Relaxed point defects in Ba2TiO4 (P21/c)

Each is one defect in a periodic cell, named by the atoms that it adds and removes. Nearby atoms may have rearranged, and its site needn't be the most stable one. Unless it was free, the lattice is the bulk crystal's, which may come from another functional.

One interstitial F atom (Ba16FO32Ti8, charge -1), relaxed in r2SCAN:
57
Lattice="6.1478 -7.6821 0.0352 6.1478 7.6821 0.0352 0.6161 0 10.5391" pbc="T T T"
Ba 1.503 1.208 0.449
O 7.502 3.736 0.645
O 7.541 -3.908 0.755
Ba 7.644 1.201 0.799
O 4.337 1.386 0.752
O 10.404 1.38 0.809
Ti 7.812 -2.138 0.905
Ti 7.828 5.482 0.936
O 6.259 -1.354 1.464
O 6.252 6.242 1.47
O 9.228 -1.778 1.991
Ba 4.947 -3.874 2.129
O 3.066 -2.041 2.07
Ba 4.867 3.815 2.134
F 2.197 0.592 2.655
Ba 4.643 -0.002 3.148
O 6.513 2 3.24
Ba 10.911 0.01 3.257
O 6.349 -5.47 3.696
O 9.44 2.466 3.831
O 3.332 2.573 3.991
Ti 1.754 1.622 4.418
Ti 7.893 1.688 4.395
Ba 8.072 -2.699 4.523
O 5.36 -2.427 4.517
Ba 8.06 5.071 4.527
O 8.165 -0.082 4.584
O 5.357 5.239 4.551
O 1.66 -0.119 4.96
Ba 4.989 -5.051 6.044
O 4.689 0.08 5.959
O 7.545 2.477 6.018
O 7.706 -5.217 6.124
Ti 5.034 -1.677 6.145
O 10.796 0.081 6.068
Ba 4.83 2.655 6.114
Ti 11.186 -1.668 6.22
O 3.522 -2.505 6.746
O 9.65 -2.483 6.789
O 6.451 -1.983 7.262
Ba 8.29 0.022 7.345
Ba 2.134 -0.005 7.402
O 6.397 5.689 7.356
Ba 8.019 -3.806 8.446
Ba 8.018 3.861 8.454
O 3.67 1.818 8.672
O 9.755 1.828 8.691
O 6.525 -6.322 8.936
O 6.662 1.378 9.002
Ti 5.071 -5.514 9.665
Ba 5.335 -1.196 9.736
Ti 5.164 2.168 9.67
O 5.434 -3.757 9.824
O 2.673 -1.38 9.833
O 8.716 -1.382 9.797
Ba 11.406 -1.202 9.827
O 5.402 3.937 9.852

One interstitial F atom (Ba16FO32Ti8, charge +1), loosely relaxed in r2SCAN:
57
Lattice="6.1478 -7.6821 0.0352 6.1478 7.6821 0.0352 0.6161 0 10.5391" pbc="T T T"
O 7.282 -3.883 0.728
Ti 7.725 -2.006 0.822
Ba 1.515 1.176 0.799
Ba 7.703 1.322 0.825
O 4.185 1.463 0.818
O 7.515 3.832 0.764
O 10.413 1.532 0.871
Ti 7.765 5.602 0.894
O 6.248 -1.208 1.367
O 6.2 6.392 1.431
O 8.333 -3.638 1.739
F 9.181 -1.13 1.745
O 3.02 -1.7 1.951
Ba 4.821 -3.762 2.143
Ba 4.937 3.868 2.139
Ba 4.633 0.09 3.203
O 6.549 -5.533 3.313
Ba 10.934 0.15 3.291
O 6.526 2.075 3.305
O 3.372 2.501 3.948
O 9.462 2.534 3.88
Ti 7.923 1.707 4.42
Ti 1.771 1.752 4.416
O 5.335 -2.353 4.463
O 1.965 -0.031 4.546
Ba 8.052 5.078 4.543
O 5.319 5.338 4.453
Ba 8.031 -2.647 4.575
O 8.238 -0.064 4.551
O 4.73 0.115 6.03
O 7.549 -5.191 6.091
Ba 4.87 -4.99 6.133
Ti 5.053 -1.65 6.128
O 10.91 0.114 6.111
O 7.61 2.444 6.071
Ba 4.928 2.664 6.147
Ti 11.193 -1.662 6.168
O 3.546 -2.472 6.76
O 9.677 -2.479 6.768
O 6.511 -2.002 7.163
O 6.486 5.636 7.181
Ba 2.137 0.033 7.33
Ba 8.299 0.049 7.377
Ba 8.044 -3.844 8.402
Ba 8.029 3.863 8.482
O 3.707 1.829 8.64
O 9.878 1.866 8.709
O 6.687 -6.322 9.127
O 6.661 1.393 9.119
Ba 5.216 -1.134 9.636
Ti 5.186 -5.462 9.719
O 2.543 -1.357 9.742
O 8.737 -1.431 9.727
Ba 11.486 -1.139 9.692
Ti 5.13 2.2 9.718
O 5.556 -3.692 9.84
O 5.393 3.981 9.86

One interstitial F atom (Ba16FO32Ti8, charge +3), loosely relaxed in r2SCAN:
57
Lattice="6.1478 -7.6821 0.0352 6.1478 7.6821 0.0352 0.6161 0 10.5391" pbc="T T T"
O 6.674 -3.971 0.323
O 6.973 3.733 0.458
Ti 7.74 -2.23 0.791
Ba 1.541 1.232 0.845
O 4.227 1.312 0.75
O 10.265 1.408 0.826
Ti 7.655 5.564 0.823
Ba 7.594 1.113 0.89
O 6.271 -1.412 1.445
O 6.259 6.514 1.413
O 2.872 -2.069 1.946
O 9.029 -1.907 2.007
Ba 4.845 -3.811 2.344
Ba 4.813 3.891 2.331
Ba 4.636 -0.012 3.221
O 6.504 -5.645 3.27
Ba 10.758 0.032 3.261
O 6.467 2.025 3.28
O 3.27 2.461 3.79
O 9.404 2.474 3.861
Ti 1.735 1.682 4.384
Ti 7.857 1.691 4.422
Ba 8.047 -2.595 4.545
O 2.052 -0.078 4.531
O 5.349 5.302 4.545
O 5.383 -2.409 4.552
O 8.167 -0.063 4.605
Ba 8.028 5.065 4.559
O 4.776 0.115 5.995
O 7.58 -5.25 6.069
Ba 4.903 -5.007 6.052
O 10.891 0.135 6.071
O 7.55 2.452 6.062
Ba 4.884 2.646 6.057
Ti 5.069 -1.641 6.189
Ti 11.197 -1.625 6.228
O 3.515 -2.418 6.742
O 9.654 -2.392 6.818
O 6.45 -1.976 7.343
Ba 2.171 0.015 7.349
Ba 8.289 0.063 7.392
O 6.416 5.691 7.353
Ba 8.117 -3.841 8.276
Ba 8.088 3.857 8.265
O 3.892 1.938 8.588
O 10.065 2.124 8.657
O 6.667 -6.495 9.212
O 6.644 1.454 9.179
Ba 5.334 -1.067 9.723
Ti 5.274 -5.534 9.789
O 2.657 -1.364 9.791
Ba 11.371 -1.221 9.779
Ti 5.168 2.285 9.812
O 8.668 -1.238 9.863
O 5.995 -3.708 10.155
O 6.287 4.003 10.307
F 3.74 3.908 10.491

One interstitial F atom (Ba16FO32Ti8, atomic moments summing to 0.9 μB), loosely relaxed in r2SCAN:
57
Lattice="6.1478 -7.6821 0.0352 6.1478 7.6821 0.0352 0.6161 0 10.5391" pbc="T T T"
O 7.102 -3.843 0.528
Ti 7.719 -2.101 0.838
Ba 1.47 1.287 0.78
Ba 7.702 1.282 0.789
O 4.176 1.474 0.81
O 7.553 3.852 0.763
O 10.475 1.619 0.888
Ti 7.784 5.627 0.901
O 6.25 -1.207 1.372
O 6.209 6.397 1.433
F 9.2 -0.834 1.474
O 3.03 -1.709 1.986
Ba 4.866 -3.75 2.124
O 8.581 -3.193 2.116
Ba 4.981 3.843 2.162
Ba 4.657 0.062 3.195
O 6.574 -5.585 3.279
Ba 10.912 0.115 3.262
O 6.566 2.039 3.318
O 9.501 2.513 3.907
O 3.407 2.402 3.976
Ti 1.775 1.707 4.411
Ti 7.96 1.68 4.434
O 5.298 -2.38 4.482
Ba 8.074 5.054 4.534
O 5.362 5.31 4.467
Ba 8.008 -2.689 4.635
O 1.941 -0.074 4.588
O 8.26 -0.091 4.567
O 4.709 0.101 6.038
O 7.527 -5.209 6.068
Ti 5.016 -1.665 6.139
O 10.91 0.1 6.11
O 7.637 2.418 6.085
Ba 4.865 -5.022 6.167
Ti 11.213 -1.676 6.173
Ba 4.947 2.648 6.159
O 3.511 -2.499 6.755
O 9.709 -2.509 6.774
O 6.483 -2.007 7.157
O 6.496 5.623 7.197
Ba 2.119 0.026 7.351
Ba 8.295 0.002 7.396
Ba 8.011 -3.833 8.4
Ba 8.058 3.867 8.516
O 3.703 1.858 8.614
O 9.816 1.752 8.759
O 6.646 -6.307 9.076
O 6.638 1.388 9.094
Ti 5.146 -5.461 9.696
O 5.34 -3.676 9.657
O 8.707 -1.507 9.687
Ba 5.256 -1.123 9.676
Ba 11.411 -1.141 9.721
Ti 5.12 2.21 9.707
O 2.576 -1.323 9.757
O 5.444 3.975 9.861

One interstitial F atom (Ba16FO32Ti8, charge +2, atomic moments summing to 0.8 μB), loosely relaxed in r2SCAN:
57
Lattice="6.1478 -7.6821 0.0352 6.1478 7.6821 0.0352 0.6161 0 10.5391" pbc="T T T"
O 7.16 3.747 0.535
O 7.042 -3.913 0.6
Ba 1.501 1.249 0.847
O 4.224 1.433 0.78
O 10.266 1.406 0.828
Ti 7.689 5.607 0.845
Ti 7.669 -2.145 0.856
Ba 7.582 1.142 0.861
O 6.213 -1.277 1.475
O 6.265 6.515 1.451
O 2.908 -1.972 1.962
O 9.051 -1.937 2.011
Ba 4.853 -3.824 2.225
Ba 4.816 3.876 2.322
Ba 4.595 0.004 3.219
Ba 10.731 0.013 3.264
O 6.445 2.013 3.299
O 6.433 -5.66 3.366
O 3.234 2.466 3.807
O 9.381 2.484 3.841
Ti 1.707 1.673 4.418
Ti 7.846 1.686 4.423
O 5.35 -2.419 4.517
Ba 8.024 -2.625 4.569
O 2.021 -0.088 4.56
O 8.173 -0.07 4.604
Ba 8.041 5.046 4.55
O 5.359 5.256 4.558
Ba 4.896 -5.035 6.033
O 4.763 0.106 5.984
O 7.578 -5.259 6.104
O 10.9 0.089 6.069
O 7.544 2.455 6.062
Ba 4.865 2.633 6.098
Ti 5.063 -1.653 6.157
Ti 11.188 -1.675 6.24
O 3.52 -2.434 6.739
O 9.64 -2.451 6.81
O 6.47 -1.986 7.268
Ba 2.131 0.007 7.369
Ba 8.297 0.043 7.393
O 6.404 5.638 7.369
Ba 8.138 3.84 8.307
Ba 8.059 -3.845 8.407
O 3.854 1.792 8.636
O 9.986 1.935 8.613
O 6.65 1.49 9.141
O 6.686 -6.407 9.203
Ti 5.201 -5.537 9.745
Ba 5.317 -1.064 9.684
O 2.643 -1.333 9.79
Ba 11.371 -1.217 9.806
Ti 5.155 2.302 9.781
O 8.626 -1.25 9.851
O 5.613 -3.707 9.952
F 4.138 4.043 10.019
O 6.452 3.999 10.403

One interstitial Na atom (Ba16NaO32Ti8, charge +1), loosely relaxed in r2SCAN:
57
Lattice="6.1478 -7.6821 0.0352 6.1478 7.6821 0.0352 0.6161 0 10.5391" pbc="T T T"
Ba 1.209 1.025 0.495
O 7.277 -3.893 0.585
Ba 7.651 1.163 0.803
O 10.418 1.312 0.81
O 7.582 3.751 0.763
Ti 7.718 -2.163 0.882
O 3.899 1.588 0.942
Ti 7.858 5.52 0.905
O 6.231 -1.289 1.456
O 6.293 6.298 1.473
O 3.088 -1.834 1.995
Na 8.643 -4.601 2.084
Ba 4.868 -3.872 2.092
O 9.104 -2.17 2.09
Ba 5.22 3.895 2.2
O 6.731 -5.642 3.117
Ba 4.633 0.024 3.199
Ba 10.815 -0.033 3.248
O 6.58 1.957 3.282
O 9.514 2.439 3.896
O 3.349 2.507 3.986
Ti 1.769 1.669 4.425
Ti 7.95 1.663 4.446
O 5.285 -2.448 4.516
O 5.426 5.24 4.539
O 2.038 -0.096 4.604
O 8.244 -0.098 4.609
Ba 8.137 5.025 4.558
Ba 8.015 -2.637 4.65
O 7.46 -5.225 6.043
O 4.739 0.078 6.032
O 10.917 0.072 6.026
O 7.592 2.427 6.082
Ba 4.815 -5.065 6.209
Ti 5.004 -1.696 6.158
Ti 11.203 -1.693 6.203
Ba 4.906 2.637 6.195
O 3.481 -2.487 6.788
O 9.668 -2.486 6.815
O 6.446 -2.042 7.221
Ba 2.109 -0.008 7.324
O 6.443 5.654 7.299
Ba 8.223 -0.003 7.412
Ba 7.959 -3.858 8.442
Ba 7.982 3.828 8.525
O 3.622 1.818 8.667
O 9.695 1.756 8.711
O 6.5 -6.311 8.91
O 6.518 1.259 9.264
Ti 5.022 -5.556 9.669
Ba 11.368 -1.268 9.715
Ba 5.259 -1.223 9.716
O 5.251 -3.784 9.789
O 2.585 -1.368 9.774
O 8.748 -1.361 9.834
Ti 5.01 2.158 9.806
O 5.437 3.902 9.883

One interstitial Na atom (Ba16NaO32Ti8, charge -1), loosely relaxed in r2SCAN:
57
Lattice="6.1478 -7.6821 0.0352 6.1478 7.6821 0.0352 0.6161 0 10.5391" pbc="T T T"
O 7.322 -4.004 0.504
Ba 1.314 1.005 0.473
Ti 7.772 -2.28 0.818
Ba 7.786 1.079 0.934
O 10.565 1.326 0.868
O 7.639 3.7 0.86
Ti 7.919 5.478 0.921
O 4.003 1.608 1.012
O 6.307 -1.424 1.506
O 6.357 6.268 1.452
O 9.236 -2.342 1.9
O 3.159 -1.814 1.974
Na 8.681 -4.606 2.139
Ba 4.926 -3.876 2.191
Ba 5.284 3.888 2.255
O 6.831 -5.626 3.087
Ba 11.058 0.06 3.248
Ba 4.671 0.034 3.268
O 8.493 0.128 3.271
O 6.462 2.099 3.677
O 3.432 2.452 4.027
O 9.686 2.53 4.091
Ba 8.008 -2.13 4.415
Ti 8.044 1.54 4.422
Ti 1.819 1.7 4.452
O 5.516 5.292 4.534
O 5.316 -2.344 4.558
O 2.012 -0.091 4.587
Ba 8.225 4.918 4.622
O 10.715 0.027 6.015
O 7.425 -5.318 6.09
Ba 5.147 2.587 6.096
Ti 11.183 -1.712 6.196
Ti 5.045 -1.629 6.236
O 4.554 0.1 6.216
O 7.844 2.43 6.198
Ba 4.778 -5.052 6.295
O 9.681 -2.586 6.715
O 3.534 -2.515 6.812
Ba 2.118 -0.037 7.328
O 6.41 5.676 7.34
O 6.413 -1.978 7.392
Ba 8.233 0.041 7.526
Ba 8.01 -3.882 8.316
Ba 8.024 3.789 8.546
O 3.6 1.747 8.815
O 6.542 -6.319 8.928
O 9.733 1.717 8.867
O 6.531 1.233 9.302
Ti 5.094 -5.546 9.732
O 2.624 -1.439 9.775
O 8.782 -1.45 9.79
Ba 11.402 -1.278 9.784
Ba 5.297 -1.231 9.78
Ti 5.05 2.149 9.843
O 5.505 3.89 9.842
O 5.24 -3.77 9.866

One interstitial Na atom (Ba16NaO32Ti8, atomic moments summing to 0.6 μB), loosely relaxed in r2SCAN:
57
Lattice="6.1478 -7.6821 0.0352 6.1478 7.6821 0.0352 0.6161 0 10.5391" pbc="T T T"
O 7.303 -3.989 0.507
Ba 1.308 1 0.469
Ti 7.761 -2.267 0.83
O 10.544 1.324 0.87
O 7.661 3.705 0.873
Ti 7.918 5.486 0.92
Ba 7.794 1.081 0.987
O 3.988 1.607 1.007
O 6.291 -1.403 1.484
O 6.353 6.268 1.462
O 9.194 -2.354 1.962
O 3.156 -1.786 1.97
Na 8.672 -4.62 2.112
Ba 4.912 -3.857 2.161
Ba 5.275 3.891 2.234
O 6.801 -5.59 3.117
Ba 4.674 0.042 3.244
Ba 11.033 0.052 3.235
O 8.432 0.057 3.447
O 6.494 2.131 3.68
O 3.405 2.525 4.033
O 9.606 2.58 4.059
O 5.39 -2.345 4.535
Ba 8.092 -2.273 4.48
Ti 8.057 1.574 4.463
Ti 1.813 1.718 4.455
O 5.464 5.308 4.533
O 2.042 -0.07 4.576
Ba 8.163 4.966 4.582
O 10.672 0.045 5.999
O 7.431 -5.305 6.095
O 4.692 0.084 6.113
Ba 5.105 2.635 6.114
Ti 5.045 -1.678 6.203
Ti 11.179 -1.684 6.202
O 7.805 2.35 6.234
Ba 4.791 -5.064 6.287
O 9.692 -2.571 6.754
O 3.517 -2.515 6.769
O 6.437 -2.002 7.332
Ba 2.164 -0.031 7.32
O 6.433 5.703 7.307
Ba 8.224 0.02 7.556
Ba 8.004 -3.894 8.346
Ba 8.034 3.786 8.559
O 3.639 1.742 8.777
O 9.733 1.703 8.846
O 6.54 -6.342 8.924
O 6.562 1.214 9.344
Ti 5.087 -5.566 9.721
O 5.244 -3.789 9.819
O 2.618 -1.442 9.767
O 8.805 -1.43 9.812
Ba 11.425 -1.288 9.762
Ba 5.295 -1.241 9.769
Ti 5.068 2.135 9.843
O 5.524 3.876 9.845

One interstitial B atom (BBa16O32Ti8, charge +3), loosely relaxed in r2SCAN:
57
Lattice="6.1478 -7.6821 0.0352 6.1478 7.6821 0.0352 0.6161 0 10.5391" pbc="T T T"
Ba 1.474 0.883 0.451
O 10.22 1.362 0.732
O 7.52 3.687 0.815
Ba 7.555 1.15 0.923
O 4.126 1.467 0.891
Ti 7.73 5.461 0.915
Ti 7.668 -2.255 1.046
O 6.162 6.282 1.376
O 7.526 -4.137 1.526
O 6.144 -1.408 1.461
O 2.917 -1.783 2.035
Ba 4.633 -3.821 2.061
O 9.033 -1.735 2.051
Ba 4.865 3.882 2.106
B 7.646 -4.888 2.668
O 6.577 -5.728 2.999
Ba 10.672 0.049 2.994
Ba 4.622 -0.009 3.171
O 6.361 2.037 3.486
O 2.566 2.713 3.463
O 9.359 2.623 3.894
O 5.388 -2.453 4.456
Ti 7.871 1.749 4.493
Ba 8.069 5.066 4.559
O 5.157 5.195 4.553
Ti 7.45 -6.345 4.701
O 2.431 -0.003 4.669
O 8.418 0.044 4.699
Ba 8.17 -2.517 4.754
O 12.004 0.36 5.386
Ti 11.414 -1.403 6.031
O 7.722 -5.229 6.072
Ba 4.734 -4.955 6.149
Ti 5.132 -1.714 6.106
O 5.045 0.087 6.112
O 7.561 2.496 6.134
Ba 4.916 2.642 6.094
O 3.598 -2.48 6.762
O 9.913 -1.753 6.964
O 6.581 5.665 7.038
O 6.571 -2.201 7.119
Ba 2.321 -0.104 7.417
Ba 8.03 0.073 7.453
Ba 8.013 -3.94 8.446
O 9.876 1.827 8.486
Ba 7.998 3.822 8.52
O 3.665 1.751 8.712
O 6.598 -6.491 8.997
O 6.641 1.271 9.268
Ti 5.123 -5.609 9.616
Ba 11.21 -1.299 9.568
Ba 5.323 -1.318 9.674
O 2.646 -1.513 9.773
Ti 5.108 2.116 9.773
O 5.41 3.892 9.813
O 5.656 -3.884 9.853
O 8.568 -1.741 9.882

One interstitial B atom (BBa16O32Ti8, charge +1), loosely relaxed in r2SCAN:
57
Lattice="6.1478 -7.6821 0.0352 6.1478 7.6821 0.0352 0.6161 0 10.5391" pbc="T T T"
Ba 1.565 1.309 0.618
O 7.488 -3.866 0.727
Ba 7.695 1.256 0.763
O 4.315 1.471 0.81
Ti 7.731 -2.1 0.866
O 10.394 1.489 0.873
O 7.653 3.884 0.851
Ti 7.698 5.652 0.999
O 6.059 6.317 1.249
O 6.129 -1.353 1.374
O 9.117 -1.714 1.979
Ba 4.815 -3.784 2.113
Ba 4.857 3.908 2.079
O 2.519 -1.473 2.57
B 2.071 -0.317 3.223
Ba 10.801 0.038 3.176
Ba 4.972 0.119 3.176
O 6.578 2.174 3.331
O 6.44 -5.334 3.526
O 3.308 2.612 3.824
O 9.493 2.457 3.945
Ti 1.8 1.698 4.217
O 5.304 -2.39 4.432
Ba 8.043 -2.67 4.496
O 8.066 -0.107 4.492
Ti 7.925 1.673 4.45
O 5.328 5.278 4.454
O 1.859 -0.317 4.57
Ba 7.99 4.75 4.837
O 7.756 -5.464 6.045
O 4.646 0.065 5.964
O 10.847 0.07 6.035
Ba 5.064 -5.078 6.073
Ti 5.022 -1.699 6.09
Ti 11.188 -1.698 6.141
O 7.548 2.37 6.113
Ba 4.807 2.638 6.133
O 3.575 -2.544 6.812
O 9.691 -2.522 6.787
O 6.508 -2.04 7.102
O 6.503 5.6 7.148
Ba 8.313 0.012 7.346
Ba 2.153 -0.024 7.374
Ba 8.029 -3.86 8.455
Ba 8.106 3.843 8.57
O 3.729 1.794 8.661
O 9.803 1.757 8.757
O 6.609 -6.35 9.002
O 6.707 1.353 9.078
Ba 5.388 -1.187 9.557
Ba 11.328 -1.196 9.634
Ti 5.138 -5.522 9.695
O 8.656 -1.386 9.745
Ti 5.198 2.172 9.688
O 5.415 -3.744 9.775
O 5.522 3.941 9.794
O 2.747 -1.31 9.951

One interstitial B atom (BBa16O32Ti8, charge -1), loosely relaxed in r2SCAN:
57
Lattice="6.1478 -7.6821 0.0352 6.1478 7.6821 0.0352 0.6161 0 10.5391" pbc="T T T"
O 7.439 3.855 0.646
Ba 7.679 1.332 0.653
Ba 1.545 1.328 0.823
O 4.252 1.493 0.807
O 10.422 1.497 0.784
Ti 7.724 5.606 0.885
O 5.804 -1.49 1.033
O 7.619 -3.72 1.14
Ti 7.612 -1.871 1.198
O 6.138 6.381 1.375
Ba 4.876 -3.807 2.038
O 2.914 -1.782 2.043
Ba 4.724 3.939 2.133
O 9.047 -1.6 2.639
B 8.053 -0.506 3.025
Ba 4.891 -0.068 3.059
Ba 10.945 0.099 3.19
O 6.598 -5.616 3.343
O 6.491 2.286 3.393
O 9.524 2.522 3.822
O 3.369 2.373 3.919
Ti 7.981 1.569 4.141
Ti 1.792 1.593 4.444
O 5.25 -2.499 4.477
O 7.736 -0.371 4.493
Ba 8.095 4.938 4.479
O 5.388 5.159 4.54
O 1.918 -0.179 4.627
Ba 7.968 -2.939 4.738
O 10.723 0.023 5.952
O 7.783 2.216 5.979
Ba 5.106 2.559 6
O 7.546 -5.333 6.109
Ba 4.804 -5.075 6.063
Ti 5.041 -1.729 6.118
O 4.728 0.04 6.089
Ti 11.171 -1.72 6.165
O 9.7 -2.557 6.849
O 3.546 -2.538 6.791
O 6.507 -2.13 7.146
O 6.454 5.703 7.24
Ba 8.24 0.002 7.289
Ba 2.162 0.015 7.367
Ba 8.011 3.852 8.429
O 9.867 1.789 8.607
Ba 8.122 -3.721 8.698
O 3.603 1.832 8.727
O 6.573 1.426 8.921
O 6.722 -6.315 9.102
Ba 5.165 -1.176 9.488
Ti 5.176 -5.511 9.619
O 5.484 -3.749 9.721
O 2.547 -1.346 9.746
Ba 11.447 -1.135 9.694
Ti 5.099 2.201 9.677
O 5.322 3.979 9.804
O 8.871 -1.219 10.109

One interstitial B atom (BBa16O32Ti8, charge -3), loosely relaxed in r2SCAN:
57
Lattice="6.1478 -7.6821 0.0352 6.1478 7.6821 0.0352 0.6161 0 10.5391" pbc="T T T"
O 6.269 2.765 0.243
Ba 1.467 1.305 0.603
B 7.041 3.854 0.647
O 4.063 1.244 0.746
O 10.527 1.478 0.799
Ti 7.807 -2.003 0.943
Ti 7.775 5.678 0.913
O 7.521 -3.772 0.957
Ba 7.956 1.237 1.22
O 6.275 -1.216 1.521
O 6.406 6.842 1.477
Ba 4.886 -3.757 2.048
O 3.138 -1.807 2.017
O 9.245 -1.601 2.007
Ba 4.699 3.824 2.136
Ba 4.561 0.035 3.165
Ba 10.954 0.061 3.277
O 6.424 1.985 3.492
O 6.422 -5.455 3.554
O 9.389 2.395 3.742
O 3.274 2.472 3.92
Ba 7.979 4.996 4.274
O 5.402 -2.412 4.464
Ti 1.721 1.714 4.49
Ti 7.89 1.655 4.503
O 5.333 5.292 4.495
Ba 8.059 -2.658 4.565
O 1.848 -0.084 4.558
O 8.161 -0.113 4.705
O 4.622 0.065 5.949
Ba 4.893 -5.007 6.062
Ti 5.06 -1.679 6.101
O 10.909 0.086 6.069
O 7.693 2.478 6.099
O 7.602 -5.228 6.175
Ti 11.176 -1.692 6.196
Ba 4.989 2.54 6.344
O 3.583 -2.562 6.677
O 9.632 -2.489 6.744
O 6.515 -1.994 7.15
O 6.406 5.638 7.291
Ba 2.129 -0.027 7.365
Ba 8.329 0.047 7.478
O 6.285 1.349 8.537
O 9.9 1.932 8.547
Ba 8.111 3.935 8.487
Ba 8.199 -3.795 8.568
O 3.6 1.733 8.723
O 6.619 -6.33 8.983
Ti 5.165 -5.45 9.631
O 5.648 -3.714 9.747
O 2.656 -1.248 9.708
Ba 5.264 -1.108 9.75
Ti 5.145 2.196 9.747
O 4.732 3.982 9.721
O 8.709 -1.291 9.818
Ba 11.583 -1.244 9.925

One interstitial B atom (BBa16O32Ti8, charge -2, atomic moments summing to 0.6 μB), loosely relaxed in r2SCAN:
57
Lattice="6.1478 -7.6821 0.0352 6.1478 7.6821 0.0352 0.6161 0 10.5391" pbc="T T T"
O 6.319 2.721 0.296
Ba 1.459 1.296 0.641
B 7.043 3.808 0.622
O 4.076 1.252 0.738
O 10.544 1.454 0.799
Ti 7.812 -2.035 0.935
Ti 7.798 5.677 0.885
O 7.54 -3.803 0.958
Ba 7.994 1.16 1.237
O 6.286 -1.247 1.531
O 6.414 6.765 1.492
O 3.112 -1.809 2.03
O 9.248 -1.6 1.99
Ba 4.888 -3.766 2.053
Ba 4.668 3.828 2.145
Ba 4.578 0.045 3.159
Ba 10.966 0.056 3.291
O 6.418 -5.462 3.543
O 6.433 2.04 3.466
O 9.4 2.401 3.725
O 3.269 2.484 3.887
Ba 8.011 5.029 4.332
O 5.377 -2.403 4.475
Ti 1.722 1.728 4.478
Ti 7.893 1.693 4.486
O 5.345 5.284 4.503
Ba 8.038 -2.637 4.567
O 1.855 -0.068 4.563
O 8.139 -0.08 4.681
O 4.619 0.075 5.953
Ba 4.895 -5.013 6.057
Ti 5.034 -1.672 6.111
O 10.905 0.081 6.074
O 7.708 2.526 6.082
O 7.606 -5.215 6.164
Ti 11.176 -1.696 6.203
Ba 4.977 2.563 6.298
O 3.534 -2.546 6.661
O 9.627 -2.485 6.748
O 6.485 -1.982 7.171
O 6.408 5.629 7.3
Ba 2.117 -0.018 7.361
Ba 8.321 0.055 7.462
Ba 8.101 3.889 8.436
O 6.305 1.462 8.523
Ba 8.168 -3.793 8.562
O 9.907 1.915 8.563
O 3.578 1.736 8.722
O 6.64 -6.318 8.994
Ti 5.177 -5.458 9.639
O 2.691 -1.278 9.726
Ti 5.092 2.191 9.722
O 5.619 -3.713 9.769
O 8.684 -1.293 9.816
Ba 5.32 -1.107 9.753
O 4.746 3.976 9.783
Ba 11.558 -1.245 9.914

One interstitial B atom (BBa16O32Ti8, atomic moments summing to 0.7 μB), loosely relaxed in r2SCAN:
57
Lattice="6.1478 -7.6821 0.0352 6.1478 7.6821 0.0352 0.6161 0 10.5391" pbc="T T T"
Ba 7.661 1.346 0.646
O 7.449 3.855 0.677
Ba 1.533 1.313 0.775
O 4.247 1.487 0.801
O 10.413 1.467 0.791
Ti 7.72 5.608 0.889
O 7.647 -3.714 1.004
Ti 7.628 -1.894 1.138
O 5.85 -1.475 1.13
O 6.12 6.364 1.378
Ba 4.865 -3.813 2.049
O 2.922 -1.762 2.03
Ba 4.735 3.917 2.123
O 8.924 -1.631 2.674
B 8.114 -0.489 3.081
Ba 4.774 -0.024 3.095
Ba 11 0.083 3.204
O 6.588 -5.613 3.306
O 6.469 2.291 3.424
O 9.49 2.515 3.817
O 3.353 2.388 3.915
Ti 7.951 1.602 4.184
Ti 1.777 1.603 4.421
O 5.309 -2.486 4.475
O 7.844 -0.37 4.488
Ba 8.068 4.954 4.48
O 5.352 5.185 4.521
O 1.928 -0.168 4.572
Ba 8.003 -2.962 4.84
O 4.739 0.044 6.016
O 10.738 0.032 5.959
O 7.762 2.21 5.972
Ba 5.082 2.569 6.036
O 7.528 -5.344 6.096
Ba 4.798 -5.074 6.082
Ti 5.047 -1.725 6.11
Ti 11.174 -1.714 6.164
O 3.546 -2.532 6.767
O 9.713 -2.545 6.882
O 6.509 -2.104 7.156
O 6.479 5.693 7.203
Ba 2.169 0.015 7.345
Ba 8.264 -0.005 7.336
Ba 8.021 3.864 8.442
O 9.859 1.802 8.622
Ba 8.107 -3.755 8.677
O 3.621 1.823 8.698
O 6.584 1.411 8.931
O 6.709 -6.316 9.086
Ba 5.169 -1.189 9.537
Ti 5.17 -5.516 9.636
O 2.535 -1.346 9.746
Ba 11.468 -1.148 9.663
Ti 5.106 2.194 9.669
O 5.484 -3.752 9.759
O 5.354 3.97 9.795
O 8.847 -1.235 10.073

One interstitial B atom (BBa16O32Ti8, charge +2, atomic moments summing to 0.9 μB), loosely relaxed in r2SCAN:
57
Lattice="6.1478 -7.6821 0.0352 6.1478 7.6821 0.0352 0.6161 0 10.5391" pbc="T T T"
Ba 1.446 0.884 0.429
O 10.255 1.391 0.786
O 7.462 3.68 0.773
Ba 7.581 1.149 0.923
O 4.091 1.428 0.866
Ti 7.753 5.444 0.885
Ti 7.729 -2.202 1.027
O 6.21 6.289 1.39
O 7.706 -4.084 1.491
O 6.195 -1.412 1.511
O 2.997 -1.85 1.948
O 9.12 -1.61 1.946
Ba 4.735 -3.83 2.119
Ba 4.875 3.892 2.079
B 7.792 -4.865 2.63
O 6.707 -5.696 2.889
Ba 10.779 0.062 3.087
Ba 4.575 -0.008 3.175
O 6.396 2.016 3.444
O 2.691 2.765 3.46
O 9.399 2.59 3.91
O 5.373 -2.441 4.488
Ti 7.889 1.729 4.486
Ba 8.04 5.035 4.538
O 5.153 5.198 4.531
O 2.357 -0.146 4.568
Ti 7.516 -6.307 4.687
O 8.426 0.027 4.713
Ba 8.116 -2.534 4.766
O 11.926 0.281 5.598
Ba 4.872 2.657 6.04
O 7.596 -5.049 6.084
Ti 5.074 -1.689 6.127
Ti 11.372 -1.46 6.079
O 4.966 0.112 6.07
O 7.524 2.461 6.12
Ba 4.808 -4.977 6.205
O 3.549 -2.477 6.767
O 9.838 -1.866 6.979
O 6.534 5.574 7.085
O 6.5 -2.131 7.179
Ba 2.201 -0.096 7.341
Ba 8.04 0.066 7.463
Ba 8.039 -3.894 8.425
Ba 7.959 3.807 8.494
O 9.848 1.841 8.563
O 3.626 1.714 8.69
O 6.554 -6.515 9.013
O 6.616 1.274 9.26
Ba 11.212 -1.293 9.604
Ti 5.121 -5.592 9.661
O 2.622 -1.523 9.74
Ba 5.311 -1.317 9.713
Ti 5.064 2.094 9.752
O 5.319 3.879 9.817
O 5.703 -3.879 9.891
O 8.548 -1.66 9.86
